Relaxed surfaces of Hf4TiC5 (I4/m)

Miller indices refer to the conventional cell with roughly a = 7.3 Å, c = 4.6 Å. A slab's termination, or an adsorbate's site, needn't be the most stable one. Unless it was free, the lattice is the bulk crystal's, which may come from another functional.

A (001) slab (25 C, 20 Hf and 5 Ti atoms), relaxed in r2SCAN:
50
Lattice="7.2483 0 0 0 7.2483 0 0 0 24.1832" pbc="T T F"
C 5.114 0.712 7.504
C 0.712 2.134 7.504
C 3.624 3.624 7.532
C 6.536 5.114 7.504
C 2.134 6.536 7.504
Hf 2.885 1.446 7.564
Hf 5.803 2.885 7.564
Hf 1.446 4.363 7.564
Hf 4.363 5.803 7.564
Ti 0 0 7.684
C 0 0 9.797
Hf 5.076 0.729 9.817
C 2.909 1.484 9.777
Hf 0.729 2.172 9.817
C 5.764 2.909 9.777
Ti 3.624 3.624 9.805
C 1.484 4.339 9.777
Hf 6.519 5.076 9.817
C 4.339 5.764 9.777
Hf 2.172 6.519 9.817
Ti 0 0 12.092
C 5.109 0.716 12.092
Hf 2.898 1.461 12.092
C 0.716 2.14 12.092
Hf 5.788 2.898 12.092
C 3.624 3.624 12.092
Hf 1.461 4.35 12.092
C 6.532 5.109 12.092
Hf 4.35 5.788 12.092
C 2.14 6.532 12.092
C 0 0 14.387
Hf 5.076 0.729 14.367
C 2.909 1.484 14.406
Hf 0.729 2.172 14.367
C 5.764 2.909 14.406
Ti 3.624 3.624 14.379
C 1.484 4.339 14.406
Hf 6.519 5.076 14.367
C 4.339 5.764 14.406
Hf 2.172 6.519 14.367
Ti 0 0 16.5
Hf 2.885 1.446 16.619
Hf 5.803 2.885 16.619
Hf 1.446 4.363 16.619
Hf 4.363 5.803 16.619
C 5.114 0.712 16.679
C 0.712 2.134 16.679
C 3.624 3.624 16.651
C 6.536 5.114 16.679
C 2.134 6.536 16.679

A (310) slab (25 C, 20 Hf and 5 Ti atoms), relaxed in r2SCAN:
50
Lattice="4.5916 0 0 2.2958 11.4605 0 0 0 24.2412" pbc="T T F"
C 4.592 0.053 7.538
C 4.592 4.521 7.532
C 2.296 6.876 7.496
Hf 2.296 0.032 7.599
C 2.296 2.289 7.567
Hf 2.296 4.541 7.595
Hf 4.592 6.877 7.587
Hf 2.296 9.183 7.608
C 4.592 9.177 7.567
Ti 4.592 2.289 7.713
C 4.592 2.292 9.804
C 2.296 4.582 9.842
Hf 2.296 6.882 9.835
C 4.592 6.908 9.798
C 2.296 9.171 9.802
Ti 4.592 9.177 9.833
C 4.592 11.422 9.817
Hf 2.296 2.295 9.859
Hf 4.592 4.584 9.856
Hf 2.296 11.447 9.851
C 2.296 2.328 12.135
Hf 4.592 2.298 12.144
Ti 2.296 4.584 12.121
C 4.592 4.584 12.121
C 2.296 6.84 12.106
Hf 4.592 6.87 12.097
Hf 2.296 9.17 12.108
C 4.592 9.17 12.077
Hf 4.592 11.459 12.134
C 2.296 11.459 12.164
Hf 2.296 2.287 14.406
C 4.592 2.261 14.443
C 2.296 4.587 14.399
Hf 4.592 4.584 14.386
Hf 2.296 6.874 14.383
C 4.592 6.876 14.437
C 2.296 9.207 14.424
Hf 4.592 9.182 14.39
Ti 2.296 11.452 14.408
C 4.592 11.458 14.439
Ti 4.592 6.879 16.528
Hf 2.296 4.627 16.647
Hf 2.296 9.137 16.642
Hf 4.592 11.446 16.633
C 2.296 2.292 16.745
Hf 4.592 2.292 16.654
C 4.592 4.647 16.71
C 2.296 6.88 16.674
C 4.592 9.115 16.703
C 2.296 11.452 16.674
